Relaxed structures from a DFT study of these cases:
- tricarbonyl(trimethylenemethane)ruthenium adsorbed on a full inhibitor layer of acetylacetone (enol) (bound by Hacac + OH* → C5H7O2* + H2O; 3.0 per nm²) on hydroxylated monoclinic ZrO2(-111), with 4.5 bridging OH per nm²
- the reaction O-H* + Ru(tmm)(CO)3 → O-Ru(CO)3(tmm·H)* (Ru(tmm)(CO)3 = tricarbonyl(trimethylenemethane)ruthenium) at a full inhibitor layer of acetylacetone (enol) (bound by Hacac + OH* → C5H7O2* + H2O; 3.0 per nm²) on hydroxylated monoclinic ZrO2(-111), with 4.5 bridging OH per nm²
- the reaction Ru(tmm)(CO)3 → Ru(tmm)(CO)2* + CO (Ru(tmm)(CO)3 = tricarbonyl(trimethylenemethane)ruthenium) at a full inhibitor layer of acetylacetone (enol) (bound by Hacac + OH* → C5H7O2* + H2O; 3.0 per nm²) on hydroxylated monoclinic ZrO2(-111), with 4.5 bridging OH per nm²
- the reaction [C5H7O2]* + Ru(tmm)(CO)3 → [C5H7O2]Ru(tmm)(CO)2* + CO (Ru(tmm)(CO)3 = tricarbonyl(trimethylenemethane)ruthenium) at a full inhibitor layer of acetylacetone (enol) (bound by Hacac + OH* → C5H7O2* + H2O; 3.0 per nm²) on hydroxylated monoclinic ZrO2(-111), with 4.5 bridging OH per nm²
- tricarbonyl(trimethylenemethane)ruthenium adsorbed on a full inhibitor layer of acetylacetone (enol) (bound by Hacac + OH* → C5H7O2* + H2O; 3.0 per nm²), less one molecule per cell, on hydroxylated monoclinic ZrO2(-111), with 4.5 bridging OH per nm²
- the reaction O-H* + Ru(tmm)(CO)3 → O-Ru(CO)3(tmm·H)* (Ru(tmm)(CO)3 = tricarbonyl(trimethylenemethane)ruthenium) at a full inhibitor layer of acetylacetone (enol) (bound by Hacac + OH* → C5H7O2* + H2O; 3.0 per nm²), less one molecule per cell, on hydroxylated monoclinic ZrO2(-111), with 4.5 bridging OH per nm²
- the reaction Ru(tmm)(CO)3 → Ru(tmm)(CO)2* + CO (Ru(tmm)(CO)3 = tricarbonyl(trimethylenemethane)ruthenium) at a full inhibitor layer of acetylacetone (enol) (bound by Hacac + OH* → C5H7O2* + H2O; 3.0 per nm²), less one molecule per cell, on hydroxylated monoclinic ZrO2(-111), with 4.5 bridging OH per nm²
- the reaction [C5H7O2]* + Ru(tmm)(CO)3 → [C5H7O2]Ru(tmm)(CO)2* + CO (Ru(tmm)(CO)3 = tricarbonyl(trimethylenemethane)ruthenium) at a full inhibitor layer of acetylacetone (enol) (bound by Hacac + OH* → C5H7O2* + H2O; 3.0 per nm²), less one molecule per cell, on hydroxylated monoclinic ZrO2(-111), with 4.5 bridging OH per nm²

They can include metastable forms and reference structures, such as a clean host or a free molecule. Learned potentials proposed many of the starting structures, and made any amorphous part.

A slab (C27H42O85RuZr36), relaxed in r2SCAN+rVV10 with the first 45 atoms held:
191
Lattice="11.9703 0 0 -4.9808 11.1149 0 0 0 32.5" pbc="T T F"
H 0.136 2.003 6.001
H 6.455 5.707 6.001
H 0.808 9.414 6
H 7.439 2.711 6.131
H 1.79 6.416 6.131
H -3.862 10.115 6.135
O -0.314 2.757 6.399
O 6.005 6.461 6.4
O 0.357 10.167 6.4
O 7.946 3.331 6.665
O 2.297 7.037 6.664
O -3.355 10.739 6.665
O 10.665 0.424 7.316
O 5.014 4.129 7.315
O -0.636 7.834 7.316
O 4.149 0.677 7.63
O 8.146 0.699 7.563
Zr 9.684 2.355 7.648
O -1.501 4.382 7.631
O 2.496 4.404 7.561
Zr 4.033 6.059 7.648
O -3.155 8.109 7.562
O 4.819 8.087 7.63
Zr -1.617 9.764 7.648
Zr 3.741 2.632 8.046
Zr -1.91 6.337 8.046
Zr 4.411 10.042 8.046
Zr 6.226 0.108 8.101
Zr 0.575 3.813 8.1
Zr 6.894 7.518 8.101
O 1.751 2.014 8.175
O 8.07 5.719 8.178
O 2.42 9.424 8.178
Zr 0.501 0.4 8.405
Zr 6.821 4.106 8.405
Zr 1.17 7.811 8.405
O 5.89 2.14 8.743
O 0.24 5.845 8.743
O 6.559 9.55 8.743
O -0.659 2.231 9.026
O 5.661 5.936 9.027
O 0.01 9.641 9.027
O 8.57 3.07 9.241
O 2.919 6.775 9.241
O -2.731 10.48 9.241
O 3.805 3.028 9.986
O -1.847 6.72 9.977
O 4.476 10.432 9.975
O 6.672 0.198 10.313
O 1.037 3.897 10.32
O 7.347 7.596 10.312
O 0.245 0.317 10.546
O 6.563 4.028 10.545
O 0.91 7.723 10.544
Zr -0.087 5.733 10.838
Zr 6.228 9.447 10.842
Zr 5.542 2.05 10.871
O 4.24 0.464 11.019
O -1.404 4.167 11.015
O 4.92 7.873 11.023
Zr -0.268 2.343 11.177
Zr 6.04 6.044 11.19
Zr 0.391 9.754 11.176
Zr 8.628 3.55 11.256
Zr 2.975 7.272 11.251
Zr -2.674 10.963 11.263
O 9.753 1.732 11.43
O 4.101 5.45 11.444
O -1.557 9.135 11.431
Zr 8.423 0.164 11.546
Zr 2.808 3.85 11.592
Zr -2.873 7.563 11.552
O 2.46 9.293 11.845
O 1.807 1.866 11.865
O 8.114 5.566 11.871
O 7.311 1.999 12.077
O 1.666 5.698 12.083
O -4.002 9.397 12.084
O -1.137 6.581 12.414
O 5.186 10.293 12.42
O 4.535 2.898 12.467
O -0.195 2.852 13.193
O 6.136 6.555 13.241
O 0.458 10.261 13.198
O 3.337 7.405 13.442
O 8.997 3.639 13.469
O -2.314 11.033 13.456
O 8.11 0.08 13.643
O 2.456 3.767 13.694
O -3.199 7.469 13.651
Zr 1.554 1.758 13.997
Zr 7.865 5.449 13.991
Zr 2.194 9.201 13.99
O 0.22 0.185 14.109
O 6.566 3.876 14.119
O 0.881 7.608 14.069
Zr 2.058 5.796 14.223
Zr 7.71 2.066 14.263
Zr -1.088 7.026 14.348
Zr -3.589 9.468 14.252
Zr 5.239 10.733 14.355
Zr 4.574 3.338 14.495
O 5.812 1.491 14.763
Zr -1.253 3.608 14.814
O 0.161 5.231 14.764
O 4.086 5.367 14.818
Zr 4.984 7.323 14.807
O 6.477 8.906 14.787
Zr -0.618 11.006 14.836
O 9.784 1.569 14.924
O -1.554 8.966 14.926
O 3.309 1.744 15.088
O -2.335 5.485 15.068
O 3.973 9.221 15.085
O 0.488 2.521 15.679
O 1.122 9.924 15.659
O 6.777 6.077 15.805
O 2.433 6.808 16.137
O -3.218 10.473 16.162
O 8.12 2.931 16.274
H 0.924 2.96 16.413
H 1.395 10.107 16.559
O 4.994 3.669 16.65
H 11.383 0.7 16.814
H 0.006 8.011 16.845
O -1.263 3.966 17.012
O 4.909 7.615 17.018
O 4.272 0.029 17.084
H 7.975 0.288 17.14
C 7.034 5.933 17.08
H 6.409 10.055 17.133
H 6.467 1.207 17.207
H 0.13 6.259 17.176
H 9.1 6.335 17.187
C 1.978 7.338 17.2
C -3.664 11.023 17.214
H 8.084 7.78 17.251
C 8.278 2.346 17.39
C 6.826 11.019 17.442
C 0.504 7.248 17.461
C 7.46 1.118 17.647
C 8.172 6.746 17.602
C 5.162 4.348 17.681
C 6.288 5.178 17.954
C 4.229 8.012 18
C 2.184 0.492 18.146
C 3.586 0.463 18.054
C 10.325 3.545 18.139
C 2.824 7.969 18.113
C 9.202 2.743 18.366
H 11.541 0.117 18.476
H 0.26 7.459 18.502
H 3.414 3.464 18.563
H 3.503 5.237 18.626
H 7.403 0.869 18.706
C 4.08 4.31 18.729
H 8.214 6.726 18.689
H 5.055 1.731 18.948
H 1.748 0.901 19.048
H 6.476 5.364 19.004
H 2.387 8.356 19.026
H 6.067 8.474 19.005
H 0.236 3.472 19.145
C 4.997 8.541 19.19
C 4.379 0.93 19.25
H 9.1 2.302 19.35
C -0.756 3.904 19.304
H -0.625 4.989 19.328
H 4.729 9.583 19.384
H -1.864 9.22 19.529
H 5.004 0.104 19.6
H -1.898 7.386 19.614
H 4.486 4.293 19.742
H 3.747 1.282 20.065
H 4.745 7.968 20.086
C -1.824 8.327 20.143
H -1.149 3.561 20.259
O 7.081 10.759 21.05
O 6.913 6.144 21.327
C -1.133 8.353 21.393
C -4.246 9.875 21.392
C 7.624 7.014 21.552
H -1.228 10.513 21.561
H -1.351 6.215 21.693
Ru -3.133 8.43 21.969
C -1.218 9.584 22.115
C -1.287 7.175 22.191
H -0.813 9.628 23.119
H -0.88 7.166 23.194
C -3.584 8.534 23.824
O -3.816 8.599 24.942

A slab (C27H42O85RuZr36), relaxed in r2SCAN+rVV10 with the first 45 atoms held:
191
Lattice="11.9703 0 0 -4.9808 11.1149 0 0 0 32.5" pbc="T T F"
H 0.136 2.003 6.001
H 6.455 5.707 6.001
H 0.808 9.414 6
H 7.439 2.711 6.131
H 1.79 6.416 6.131
H -3.862 10.115 6.135
O -0.314 2.757 6.399
O 6.005 6.461 6.4
O 0.357 10.167 6.4
O 7.946 3.331 6.665
O 2.297 7.037 6.664
O -3.355 10.739 6.665
O 10.665 0.424 7.316
O 5.014 4.129 7.315
O -0.636 7.834 7.316
O 4.149 0.677 7.63
O 8.146 0.699 7.563
Zr 9.684 2.355 7.648
O -1.501 4.382 7.631
O 2.496 4.404 7.561
Zr 4.033 6.059 7.648
O -3.155 8.109 7.562
O 4.819 8.087 7.63
Zr -1.617 9.764 7.648
Zr 3.741 2.632 8.046
Zr -1.91 6.337 8.046
Zr 4.411 10.042 8.046
Zr 6.226 0.108 8.101
Zr 0.575 3.813 8.1
Zr 6.894 7.518 8.101
O 1.751 2.014 8.175
O 8.07 5.719 8.178
O 2.42 9.424 8.178
Zr 0.501 0.4 8.405
Zr 6.821 4.106 8.405
Zr 1.17 7.811 8.405
O 5.89 2.14 8.743
O 0.24 5.845 8.743
O 6.559 9.55 8.743
O -0.659 2.231 9.026
O 5.661 5.936 9.027
O 0.01 9.641 9.027
O 8.57 3.07 9.241
O 2.919 6.775 9.241
O -2.731 10.48 9.241
O 3.804 3.028 9.987
O -1.85 6.711 9.978
O 4.472 10.425 9.978
O 6.672 0.196 10.316
O 1.037 3.896 10.32
O 7.345 7.596 10.31
O 0.244 0.313 10.546
O 6.564 4.027 10.544
O 0.91 7.723 10.543
Zr -0.085 5.732 10.841
Zr 6.224 9.445 10.842
Zr 5.541 2.052 10.874
O 4.243 0.466 11.026
O -1.401 4.168 11.037
O 4.917 7.871 11.031
Zr -0.265 2.337 11.178
Zr 6.043 6.04 11.178
Zr 0.389 9.755 11.178
Zr 8.629 3.544 11.256
Zr 2.971 7.264 11.255
Zr -2.674 10.965 11.26
O 9.748 1.726 11.421
O 4.102 5.449 11.442
O -1.562 9.141 11.419
Zr -2.871 7.566 11.549
Zr 8.421 0.162 11.55
Zr 2.805 3.852 11.596
O 1.814 1.865 11.861
O 8.118 5.562 11.871
O 2.453 9.283 11.855
O 7.309 1.999 12.082
O 1.663 5.7 12.087
O -4.003 9.397 12.085
O -1.118 6.623 12.41
O 5.184 10.286 12.424
O 4.537 2.907 12.47
O -0.206 2.795 13.187
O 6.142 6.559 13.222
O 0.444 10.232 13.209
O 8.995 3.635 13.475
O 3.31 7.391 13.464
O -2.312 11.035 13.453
O 8.103 0.077 13.644
O -3.205 7.466 13.644
O 2.449 3.754 13.698
Zr 1.552 1.747 13.997
Zr 7.864 5.447 13.99
Zr 2.184 9.197 14
O 0.216 0.174 14.107
O 6.569 3.877 14.132
O 0.902 7.583 14.22
Zr -3.585 9.468 14.244
Zr 7.702 2.06 14.278
Zr 2.051 5.769 14.259
Zr -1.101 7.008 14.354
Zr 5.236 10.733 14.359
Zr 4.574 3.337 14.501
O 0.096 5.178 14.632
O 5.801 1.489 14.75
Zr -1.258 3.604 14.797
O 4.084 5.373 14.801
Zr 5.005 7.317 14.775
O 6.489 8.908 14.826
O 9.775 1.553 14.934
O -1.567 8.959 14.926
Zr -0.632 11.003 14.857
O 3.311 1.75 15.102
O -2.362 5.496 15.09
O 3.974 9.209 15.082
O 0.499 2.524 15.68
O 1.133 9.956 15.655
O 6.749 6.115 15.789
O -3.148 10.554 16.115
O 8.09 2.883 16.314
O 2.114 6.285 16.349
H 0.966 3.024 16.354
O 5.065 3.711 16.65
H 1.283 9.937 16.601
H 11.445 0.704 16.829
H -0.215 7.92 16.81
O 4.559 7.409 16.933
H 7.891 0.206 17.047
O -1.304 3.926 16.98
C 7.005 6.048 17.071
H 7.896 7.974 17.096
H 6.483 10.052 17.078
O -0.657 11.111 17.11
H -0.3 6.162 17.18
H -2.94 6.625 17.207
C -3.596 11.021 17.207
H 6.442 1.175 17.265
C 1.655 7.04 17.259
C 8.301 2.237 17.387
C 6.894 11.003 17.427
C 0.168 7.112 17.453
C 7.456 1.027 17.635
C 8.058 6.993 17.552
C 5.241 4.355 17.698
C 3.896 7.926 17.873
C 6.323 5.253 17.961
C 3.642 0.349 18.114
C 10.442 3.314 18.062
C 2.506 7.805 18.062
C 2.241 0.403 18.192
C 9.316 2.527 18.314
H 11.606 0.052 18.47
H -0.106 7.38 18.474
H 4.599 9.814 18.548
H 3.604 3.321 18.626
H 8.075 7.087 18.636
H 7.454 0.724 18.682
H 3.549 5.092 18.712
H 0.368 2.712 18.788
C 4.204 4.216 18.784
H 2.069 8.35 18.89
H 5.7 8.474 18.888
C 4.652 8.769 18.868
H 6.503 5.468 19.008
H 1.802 0.73 19.124
H 5.119 1.505 19.133
C -0.436 3.388 19.099
H -0.021 4.395 19.126
H 9.301 1.971 19.243
C 4.431 0.69 19.352
H 0.062 10.942 19.628
H 4.644 4.217 19.783
H 4.222 8.7 19.867
O -1.909 6.024 20.042
H -0.774 3.093 20.094
H 3.798 0.968 20.193
O 6.914 2.524 20.7
C 9.282 5.609 20.767
C 7.361 3.464 21.174
O 5.764 6.891 21.598
C 6.634 6.165 21.759
Ru 8.08 4.967 22.113
H -1.325 4.145 23.059
H 9.451 2.776 23.332
C 9.629 3.843 23.279
H -1.965 6.467 23.594
C 9.003 6.114 23.801
C 8.8 4.72 24.047
H 7.205 3.26 24.23
C 7.433 4.317 24.157
H 8.332 6.827 24.263
H 6.727 4.989 24.63

A slab (C27H42O85RuZr36), relaxed in r2SCAN+rVV10 with the first 45 atoms held:
191
Lattice="11.9703 0 0 -4.9808 11.1149 0 0 0 32.5" pbc="T T F"
H 0.136 2.003 6.001
H 6.455 5.707 6.001
H 0.808 9.414 6
H 7.439 2.711 6.131
H 1.79 6.416 6.131
H -3.862 10.115 6.135
O -0.314 2.757 6.399
O 6.005 6.461 6.4
O 0.357 10.167 6.4
O 7.946 3.331 6.665
O 2.297 7.037 6.664
O -3.355 10.739 6.665
O 10.665 0.424 7.316
O 5.014 4.129 7.315
O -0.636 7.834 7.316
O 4.149 0.677 7.63
O 8.146 0.699 7.563
Zr 9.684 2.355 7.648
O -1.501 4.382 7.631
O 2.496 4.404 7.561
Zr 4.033 6.059 7.648
O -3.155 8.109 7.562
O 4.819 8.087 7.63
Zr -1.617 9.764 7.648
Zr 3.741 2.632 8.046
Zr -1.91 6.337 8.046
Zr 4.411 10.042 8.046
Zr 6.226 0.108 8.101
Zr 0.575 3.813 8.1
Zr 6.894 7.518 8.101
O 1.751 2.014 8.175
O 8.07 5.719 8.178
O 2.42 9.424 8.178
Zr 0.501 0.4 8.405
Zr 6.821 4.106 8.405
Zr 1.17 7.811 8.405
O 5.89 2.14 8.743
O 0.24 5.845 8.743
O 6.559 9.55 8.743
O -0.659 2.231 9.026
O 5.661 5.936 9.027
O 0.01 9.641 9.027
O 8.57 3.07 9.241
O 2.919 6.775 9.241
O -2.731 10.48 9.241
O 3.804 3.029 9.985
O -1.848 6.716 9.976
O 4.474 10.428 9.977
O 6.672 0.196 10.314
O 1.037 3.896 10.319
O 7.346 7.596 10.31
O 0.244 0.315 10.546
O 6.564 4.028 10.544
O 0.91 7.724 10.543
Zr -0.085 5.733 10.84
Zr 6.226 9.446 10.842
Zr 5.54 2.051 10.872
O 4.241 0.464 11.02
O -1.402 4.168 11.024
O 4.918 7.872 11.028
Zr -0.267 2.341 11.178
Zr 6.043 6.042 11.183
Zr 0.39 9.754 11.177
Zr 8.629 3.548 11.256
Zr 2.973 7.267 11.254
Zr -2.674 10.964 11.262
O 9.75 1.728 11.426
O 4.102 5.45 11.444
O -1.56 9.138 11.425
Zr 8.422 0.162 11.547
Zr -2.873 7.564 11.55
Zr 2.806 3.853 11.593
O 2.457 9.287 11.85
O 1.81 1.866 11.863
O 8.116 5.564 11.869
O 7.31 1.998 12.077
O 1.665 5.7 12.084
O -4.003 9.397 12.085
O -1.129 6.601 12.41
O 5.187 10.289 12.424
O 4.535 2.902 12.465
O -0.203 2.823 13.19
O 6.143 6.558 13.23
O 0.451 10.248 13.202
O 8.996 3.637 13.47
O 3.326 7.399 13.459
O -2.314 11.033 13.453
O 8.106 0.077 13.642
O -3.201 7.467 13.647
O 2.454 3.764 13.695
Zr 1.551 1.754 13.995
Zr 7.865 5.447 13.991
Zr 2.19 9.202 13.994
O 0.22 0.178 14.115
O 6.565 3.878 14.122
O 0.89 7.598 14.134
Zr 2.054 5.785 14.247
Zr 7.705 2.062 14.265
Zr -1.094 7.017 14.348
Zr -3.584 9.467 14.251
Zr 5.238 10.732 14.359
Zr 4.571 3.34 14.494
O 0.124 5.204 14.694
O 5.806 1.49 14.753
Zr -1.257 3.609 14.809
O 4.09 5.373 14.81
Zr 5.004 7.32 14.79
O 6.485 8.906 14.81
Zr -0.625 11.007 14.844
O 9.779 1.557 14.926
O -1.56 8.962 14.925
O 3.308 1.747 15.087
O -2.349 5.489 15.078
O 3.971 9.213 15.088
O 0.488 2.529 15.674
O 1.12 9.932 15.659
O 6.772 6.098 15.8
O -3.17 10.513 16.144
O 8.112 2.919 16.277
O 2.241 6.535 16.262
H 0.923 2.964 16.412
O 4.997 3.674 16.645
H 1.362 10.053 16.579
H 11.409 0.707 16.774
H -0.12 7.999 16.81
O -1.274 3.966 17.005
O 4.711 7.494 16.978
O 4.304 0.054 17.094
H 7.987 0.263 17.077
C 7.027 5.947 17.078
H 6.465 10.069 17.123
H 6.48 1.171 17.209
H -0.123 6.251 17.213
H 9.093 6.346 17.178
C 1.792 7.204 17.242
C -3.626 11.068 17.19
H 8.083 7.792 17.269
C 8.289 2.315 17.381
C 6.865 11.044 17.416
C 0.308 7.225 17.466
C 7.484 1.076 17.623
C 8.169 6.753 17.603
C 5.152 4.362 17.671
C 6.28 5.192 17.948
C 4.052 7.962 17.944
C 3.613 0.512 18.049
C 2.21 0.554 18.122
C 10.329 3.525 18.131
C 2.651 7.896 18.098
H 11.576 0.157 18.446
C 9.221 2.702 18.354
H 3.401 3.484 18.546
H 0.05 7.501 18.488
H 3.478 5.257 18.574
H 7.452 0.796 18.675
C 4.059 4.337 18.705
H 8.217 6.715 18.689
H 5.111 1.749 18.94
H 4.742 9.733 18.924
H 1.764 0.977 19.013
H 6.471 5.369 18.998
H 2.223 8.376 18.97
H 5.888 8.384 18.962
C 4.834 8.649 19.037
H 0.266 3.551 19.095
C 4.396 0.986 19.248
H 9.134 2.242 19.329
C -0.755 3.891 19.295
H -0.711 4.981 19.375
H 4.976 0.146 19.643
H -2.055 9.391 19.565
H 4.452 4.344 19.723
H -2.047 7.558 19.68
H 3.758 1.388 20.035
H 4.452 8.389 20.026
H -1.099 3.472 20.239
C -2.018 8.509 20.195
O 6.799 10.897 20.982
O 6.713 6.282 21.289
C 7.45 10.027 21.344
C 7.402 7.165 21.528
C -1.377 8.571 21.469
H -1.53 10.73 21.595
H -1.557 6.435 21.796
Ru -3.398 8.61 21.968
C -1.52 9.811 22.166
C -1.535 7.403 22.28
H -1.153 9.883 23.183
H -1.166 7.42 23.298
C 8.054 8.722 23.804
O 7.785 8.793 24.913

A slab (C22H36O84RuZr36), relaxed in r2SCAN+rVV10 with the first 45 atoms held:
179
Lattice="11.9703 0 0 -4.9808 11.1149 0 0 0 30" pbc="T T F"
H 0.136 2.003 6.001
H 6.455 5.707 6.001
H 0.808 9.414 6
H 7.439 2.711 6.131
H 1.79 6.416 6.131
H -3.862 10.115 6.135
O -0.314 2.757 6.399
O 6.005 6.461 6.4
O 0.357 10.167 6.4
O 7.946 3.331 6.665
O 2.297 7.037 6.664
O -3.355 10.739 6.665
O 10.665 0.424 7.316
O 5.014 4.129 7.315
O -0.636 7.834 7.316
O 4.149 0.677 7.63
O 8.146 0.699 7.563
Zr 9.684 2.355 7.648
O -1.501 4.382 7.631
O 2.496 4.404 7.561
Zr 4.033 6.059 7.648
O -3.155 8.109 7.562
O 4.819 8.087 7.63
Zr -1.617 9.764 7.648
Zr 3.741 2.632 8.046
Zr -1.91 6.337 8.046
Zr 4.411 10.042 8.046
Zr 6.226 0.108 8.101
Zr 0.575 3.813 8.1
Zr 6.894 7.518 8.101
O 1.751 2.014 8.175
O 8.07 5.719 8.178
O 2.42 9.424 8.178
Zr 0.501 0.4 8.405
Zr 6.821 4.106 8.405
Zr 1.17 7.811 8.405
O 5.89 2.14 8.743
O 0.24 5.845 8.743
O 6.559 9.55 8.743
O -0.659 2.231 9.026
O 5.661 5.936 9.027
O 0.01 9.641 9.027
O 8.57 3.07 9.241
O 2.919 6.775 9.241
O -2.731 10.48 9.241
O 3.805 3.021 9.977
O -1.843 6.727 9.978
O 4.477 10.434 9.978
O 6.679 0.192 10.313
O 1.029 3.899 10.313
O 7.349 7.605 10.314
O 0.243 0.319 10.547
O 6.562 4.022 10.547
O 0.913 7.728 10.548
Zr 5.559 2.035 10.841
Zr -0.092 5.741 10.841
Zr 6.228 9.447 10.843
O 4.246 0.463 11.013
O -1.405 4.168 11.012
O 4.915 7.875 11.009
Zr -0.279 2.342 11.19
Zr 6.04 6.048 11.191
Zr 0.391 9.752 11.192
Zr 8.626 3.561 11.262
Zr 2.978 7.27 11.262
Zr -2.673 10.973 11.263
O 9.749 1.732 11.443
O 4.095 5.437 11.439
O -1.555 9.141 11.44
Zr 8.428 0.155 11.555
Zr 2.778 3.86 11.553
Zr -2.872 7.566 11.554
O 1.794 1.873 11.868
O 8.116 5.579 11.861
O 2.467 9.286 11.865
O 7.306 1.994 12.081
O 1.655 5.701 12.088
O -3.995 9.407 12.087
O 4.516 2.877 12.419
O -1.13 6.58 12.424
O 5.19 10.291 12.424
O -0.201 2.87 13.214
O 6.112 6.564 13.211
O 0.462 10.262 13.213
O 8.997 3.65 13.459
O 3.353 7.357 13.45
O -2.298 11.061 13.458
O 8.115 0.073 13.655
O 2.463 3.777 13.651
O -3.184 7.482 13.651
Zr 1.547 1.775 14.011
Zr 7.866 5.477 14.001
Zr 2.22 9.183 14.01
O 0.224 0.203 14.092
O 6.541 3.898 14.085
O 0.893 7.609 14.09
Zr 7.718 2.073 14.246
Zr 2.075 5.785 14.238
Zr -3.58 9.485 14.244
Zr 4.572 3.316 14.357
Zr -1.075 7.023 14.362
Zr 5.244 10.735 14.362
O 5.819 1.525 14.785
O 0.191 5.248 14.827
O 6.504 8.949 14.806
O 9.775 1.581 14.919
Zr -1.285 3.591 14.854
O 4.109 5.267 14.932
Zr 5.026 7.298 14.863
O -1.533 8.971 14.935
Zr -0.621 11.002 14.857
O 3.329 1.793 15.099
O -2.317 5.487 15.089
O 4.011 9.205 15.09
O 0.478 2.543 15.686
O 6.806 6.235 15.657
O 1.162 9.954 15.675
O 8.13 3.114 16.125
O 2.635 6.964 16.063
O -3.077 10.608 16.092
H 0.846 2.895 16.5
H 7.117 6.529 16.515
H 1.536 10.34 16.471
H 11.472 0.66 16.791
H 5.709 4.339 16.779
H 0.249 8.099 16.8
O 4.404 0.146 17.099
H 5.802 2.584 17.11
O -1.351 3.855 17.107
H 0.336 6.347 17.124
O 5.14 7.521 17.093
H 6.577 10.023 17.121
C 7.656 3.643 17.179
C 2.195 7.386 17.182
C -3.53 11.073 17.189
C 6.176 3.568 17.409
C 0.719 7.326 17.423
C 6.96 11.005 17.418
O 8.603 0.423 17.768
C 9.889 4.349 18.012
C 2.293 0.513 18.15
C 3.7 0.524 18.075
C 8.485 4.284 18.098
C 4.448 7.822 18.106
C 3.047 7.867 18.177
H 5.906 3.778 18.443
H 11.673 0.1 18.453
H 0.472 7.527 18.464
H -1.341 6.155 18.839
C 8.651 0.601 18.896
H 8.021 4.725 18.97
H 1.846 0.871 19.069
H 5.519 0.991 19.101
C -1.379 5.099 19.117
H 2.601 8.164 19.117
H 6.075 8.735 19.148
H -0.355 4.745 19.232
C 4.449 0.989 19.301
C 5.231 8.079 19.366
H 4.133 1.993 19.591
H 5.645 7.127 19.712
H 4.242 0.327 20.146
H -0.793 2.059 20.121
H -1.917 5.032 20.062
H 4.621 8.506 20.159
H 6.255 10.726 20.516
Ru 8.674 0.869 20.804
C 7.414 2.3 20.842
O 6.685 3.178 20.94
C 10.514 2.143 20.974
C 2.459 10.576 21.163
H 10.318 3.147 21.327
C 5.574 10.874 21.343
O 1.742 9.714 21.401
C 10.43 1.065 21.908
H 5.408 10.014 21.98
C 9.404 1.197 22.895
H 9.179 2.181 23.286
H 9.213 0.365 23.561
